Relaxed structures: P-6m2 InSe(0001) on P-3m1 ZrS2(0001)

7 cells of InSe(0001) on 9 of ZrS2(0001), with [5-4-10] along [11-20]; the film is strained by +3.6% and +3.6% in the plane and −2.5% along its normal. The learned potential PET-MAD placed the film on the substrate, for up to three pairs of terminations. DFT then relaxed up to 6 Å on each side of the interface, with the rest of the substrate held and the rest of the film rigid, and the same atoms of each slab alone.

The interface (56 In, 72 S, 56 Se and 36 Zr atoms), relaxed in r2SCAN+rVV10:
220
Lattice="11.0336 0 0 -5.5168 9.5554 0 0 0 67.2" pbc="T T F"
S 1.838 1.054 6.874
S 5.516 1.054 6.874
S 9.194 1.054 6.874
S -0.001 4.239 6.874
S 3.677 4.239 6.874
S 7.355 4.239 6.874
S -1.84 7.425 6.874
S 1.838 7.425 6.874
S 5.516 7.425 6.874
Zr 1.835 3.173 8.313
Zr 5.513 3.173 8.313
Zr 9.191 3.173 8.313
Zr -0.004 6.358 8.313
Zr 3.674 6.358 8.313
Zr 7.352 6.358 8.313
Zr -1.843 9.543 8.313
Zr 1.835 9.543 8.313
Zr 5.513 9.543 8.313
S 0 2.119 9.746
S 3.678 2.119 9.746
S 7.356 2.119 9.746
S -1.839 5.305 9.746
S 1.839 5.305 9.746
S 5.517 5.305 9.746
S -3.678 8.49 9.746
S 0 8.49 9.746
S 3.678 8.49 9.746
S 1.839 1.062 12.668
S 5.517 1.062 12.668
S 9.195 1.062 12.668
S 0 4.247 12.668
S 3.678 4.247 12.668
S 7.356 4.247 12.668
S -1.839 7.432 12.668
S 1.839 7.432 12.668
S 5.517 7.432 12.668
Zr 0 0 14.109
Zr 3.678 0 14.109
Zr 7.356 0 14.109
Zr -1.839 3.185 14.109
Zr 1.839 3.185 14.109
Zr 5.517 3.185 14.109
Zr -3.678 6.37 14.109
Zr 0 6.37 14.109
Zr 3.678 6.37 14.109
S 0 2.123 15.55
S 3.678 2.123 15.55
S 7.356 2.123 15.55
S -1.839 5.309 15.55
S 1.839 5.309 15.55
S 5.517 5.309 15.55
S -3.678 8.494 15.55
S 0 8.494 15.55
S 3.678 8.494 15.55
S 1.839 1.062 18.525
S 5.517 1.062 18.525
S 9.195 1.062 18.525
S 0 4.247 18.525
S 3.678 4.247 18.525
S 7.356 4.247 18.525
S -1.839 7.432 18.525
S 1.839 7.432 18.525
S 5.517 7.432 18.525
Zr 0 0 19.966
Zr 3.678 0 19.966
Zr 7.356 0 19.966
Zr -1.839 3.185 19.966
Zr 1.839 3.185 19.966
Zr 5.517 3.185 19.966
Zr -3.678 6.37 19.966
Zr 0 6.37 19.966
Zr 3.678 6.37 19.966
S 0 2.123 21.406
S 3.678 2.123 21.406
S 7.356 2.123 21.406
S -1.839 5.309 21.406
S 1.839 5.309 21.406
S 5.517 5.309 21.406
S -3.678 8.494 21.406
S 0 8.494 21.406
S 3.678 8.494 21.406
S 1.839 1.065 24.348
S 5.53 1.081 24.348
S 9.212 1.065 24.348
S 0.004 4.226 24.331
S -1.848 7.444 24.324
S 1.865 7.436 24.325
S 5.521 7.44 24.349
S 3.692 4.238 24.357
S 7.352 4.245 24.356
Zr 0.005 6.372 25.733
Zr 0.008 0.002 25.804
Zr 3.689 0.006 25.773
Zr 7.368 0 25.774
Zr -1.835 3.187 25.79
Zr 1.843 3.185 25.789
Zr 5.525 3.188 25.812
Zr -3.673 6.376 25.781
Zr 3.685 6.368 25.784
S -0.001 2.13 27.242
S 3.682 2.118 27.239
S 7.373 2.116 27.239
S -1.826 5.33 27.196
S 1.823 5.312 27.198
S 5.522 5.321 27.242
S -3.658 8.505 27.228
S 0.016 8.482 27.181
S 3.682 8.485 27.23
Se 8.89 0.459 30.468
Se 1.804 1.806 30.466
Se 5.738 3.177 30.471
Se -1.34 4.528 30.506
Se 2.6 5.917 30.504
Se 6.522 7.26 30.475
Se -0.579 8.637 30.523
In -5.294 9.546 31.649
In 4.157 1.372 31.667
In 8.097 2.716 31.664
In 1.028 4.077 31.666
In 4.962 5.446 31.668
In -2.154 6.804 31.671
In 1.808 8.196 31.668
In -5.293 9.545 34.45
In 4.164 1.358 34.459
In 8.103 2.72 34.457
In 1.015 4.084 34.458
In 4.954 5.449 34.459
In -2.142 6.814 34.461
In 1.801 8.182 34.459
Se 8.893 0.445 35.635
Se 1.8 1.81 35.635
Se 5.741 3.175 35.635
Se -1.352 4.54 35.635
Se 2.588 5.905 35.635
Se 6.529 7.27 35.635
Se -0.564 8.635 35.635
Se 4.167 1.356 38.699
Se 8.108 2.721 38.699
Se 1.015 4.086 38.699
Se 4.956 5.451 38.699
Se -2.138 6.816 38.699
Se 1.803 8.181 38.699
Se -5.29 9.546 38.699
In 6.532 0.901 39.887
In -0.561 2.266 39.887
In 3.38 3.631 39.887
In 7.32 4.996 39.887
In 0.227 6.361 39.887
In 4.168 7.726 39.887
In -2.925 9.091 39.887
In 6.531 0.899 42.681
In -0.562 2.264 42.681
In 3.378 3.63 42.681
In 7.319 4.995 42.681
In 0.226 6.36 42.681
In 4.166 7.725 42.681
In -2.927 9.09 42.681
Se 4.166 1.355 43.869
Se 8.106 2.72 43.869
Se 1.013 4.085 43.869
Se 4.954 5.45 43.869
Se -2.139 6.815 43.869
Se 1.801 8.18 43.869
Se -5.292 9.545 43.869
Se 8.896 0.446 46.931
Se 1.802 1.811 46.931
Se 5.743 3.176 46.931
Se -1.35 4.542 46.931
Se 2.591 5.907 46.931
Se 6.531 7.272 46.931
Se -0.562 8.637 46.931
In 4.167 1.357 48.117
In 8.108 2.722 48.117
In 1.014 4.087 48.117
In 4.955 5.452 48.117
In -2.138 6.817 48.117
In 1.803 8.182 48.117
In -5.29 9.547 48.117
In 4.166 1.355 50.911
In 8.106 2.72 50.911
In 1.013 4.085 50.911
In 4.954 5.45 50.911
In -2.139 6.815 50.911
In 1.801 8.18 50.911
In -5.292 9.545 50.911
Se 8.893 0.445 52.099
Se 1.8 1.81 52.099
Se 5.741 3.175 52.099
Se -1.352 4.54 52.099
Se 2.588 5.905 52.099
Se 6.529 7.27 52.099
Se -0.564 8.635 52.099
Se 4.167 1.356 55.163
Se 8.108 2.721 55.163
Se 1.015 4.086 55.163
Se 4.956 5.451 55.163
Se -2.138 6.816 55.163
Se 1.803 8.181 55.163
Se -5.29 9.546 55.163
In 6.532 0.901 56.351
In -0.561 2.266 56.351
In 3.38 3.631 56.351
In 7.32 4.996 56.351
In 0.227 6.361 56.351
In 4.168 7.726 56.351
In -2.925 9.091 56.351
In 6.539 0.901 59.151
In -0.554 2.266 59.151
In 3.386 3.631 59.151
In 7.327 4.996 59.151
In 0.234 6.361 59.151
In 4.174 7.726 59.151
In -2.919 9.091 59.151
Se 4.174 1.356 60.341
Se 8.114 2.721 60.341
Se 1.022 4.086 60.341
Se 4.962 5.451 60.341
Se -2.131 6.816 60.341
Se 1.81 8.181 60.341
Se -5.284 9.546 60.341

The strained slab of P-6m2 InSe(0001) alone (56 In and 56 Se atoms), relaxed in r2SCAN+rVV10:
112
Lattice="11.0336 0 0 -5.5168 9.5554 0 0 0 43.2" pbc="T T F"
Se 8.896 0.443 6.66
Se 1.805 1.808 6.661
Se 5.75 3.174 6.659
Se -1.347 4.539 6.66
Se 2.592 5.903 6.66
Se 6.532 7.267 6.659
Se -0.561 8.635 6.66
In 4.171 1.354 7.848
In 8.111 2.717 7.849
In 1.017 4.084 7.849
In 4.958 5.447 7.849
In -2.137 6.813 7.849
In 1.803 8.178 7.849
In -5.288 9.543 7.849
In 4.166 1.352 10.65
In 8.106 2.717 10.651
In 1.013 4.085 10.652
In 4.952 5.449 10.65
In -2.141 6.813 10.652
In 1.8 8.176 10.652
In -5.293 9.543 10.651
Se 8.893 0.443 11.835
Se 1.8 1.808 11.835
Se 5.74 3.173 11.835
Se -1.353 4.538 11.835
Se 2.588 5.903 11.835
Se 6.528 7.268 11.835
Se -0.565 8.633 11.835
Se 4.167 1.354 14.899
Se 8.107 2.719 14.899
Se 1.014 4.084 14.899
Se 4.955 5.449 14.899
Se -2.138 6.814 14.899
Se 1.802 8.179 14.899
Se -5.291 9.544 14.899
In 6.531 0.899 16.087
In -0.562 2.264 16.087
In 3.379 3.629 16.087
In 7.319 4.995 16.087
In 0.226 6.36 16.087
In 4.167 7.725 16.087
In -2.926 9.09 16.087
In 6.53 0.898 18.881
In -0.563 2.263 18.881
In 3.377 3.628 18.881
In 7.318 4.993 18.881
In 0.225 6.358 18.881
In 4.166 7.723 18.881
In -2.927 9.088 18.881
Se 4.165 1.353 20.069
Se 8.105 2.718 20.069
Se 1.012 4.083 20.069
Se 4.953 5.448 20.069
Se -2.14 6.813 20.069
Se 1.8 8.178 20.069
Se -5.293 9.543 20.069
Se 8.895 0.445 23.131
Se 1.802 1.81 23.131
Se 5.742 3.175 23.131
Se -1.351 4.54 23.131
Se 2.59 5.905 23.131
Se 6.531 7.27 23.131
Se -0.562 8.635 23.131
In 4.166 1.355 24.317
In 8.107 2.72 24.317
In 1.014 4.085 24.317
In 4.954 5.45 24.317
In -2.139 6.815 24.317
In 1.802 8.18 24.317
In -5.291 9.545 24.317
In 4.165 1.353 27.111
In 8.105 2.718 27.111
In 1.012 4.083 27.111
In 4.953 5.448 27.111
In -2.14 6.813 27.111
In 1.8 8.178 27.111
In -5.293 9.543 27.111
Se 8.893 0.443 28.299
Se 1.8 1.808 28.299
Se 5.74 3.173 28.299
Se -1.353 4.538 28.299
Se 2.588 5.903 28.299
Se 6.528 7.268 28.299
Se -0.565 8.633 28.299
Se 4.167 1.354 31.363
Se 8.107 2.719 31.363
Se 1.014 4.084 31.363
Se 4.955 5.449 31.363
Se -2.138 6.814 31.363
Se 1.802 8.179 31.363
Se -5.291 9.544 31.363
In 6.531 0.899 32.551
In -0.562 2.264 32.551
In 3.379 3.629 32.551
In 7.319 4.995 32.551
In 0.226 6.36 32.551
In 4.167 7.725 32.551
In -2.926 9.09 32.551
In 6.538 0.899 35.351
In -0.555 2.264 35.351
In 3.385 3.629 35.351
In 7.326 4.994 35.351
In 0.233 6.359 35.351
In 4.173 7.724 35.351
In -2.92 9.089 35.351
Se 4.173 1.354 36.541
Se 8.114 2.719 36.541
Se 1.021 4.084 36.541
Se 4.961 5.449 36.541
Se -2.132 6.814 36.541
Se 1.809 8.179 36.541
Se -5.284 9.544 36.541
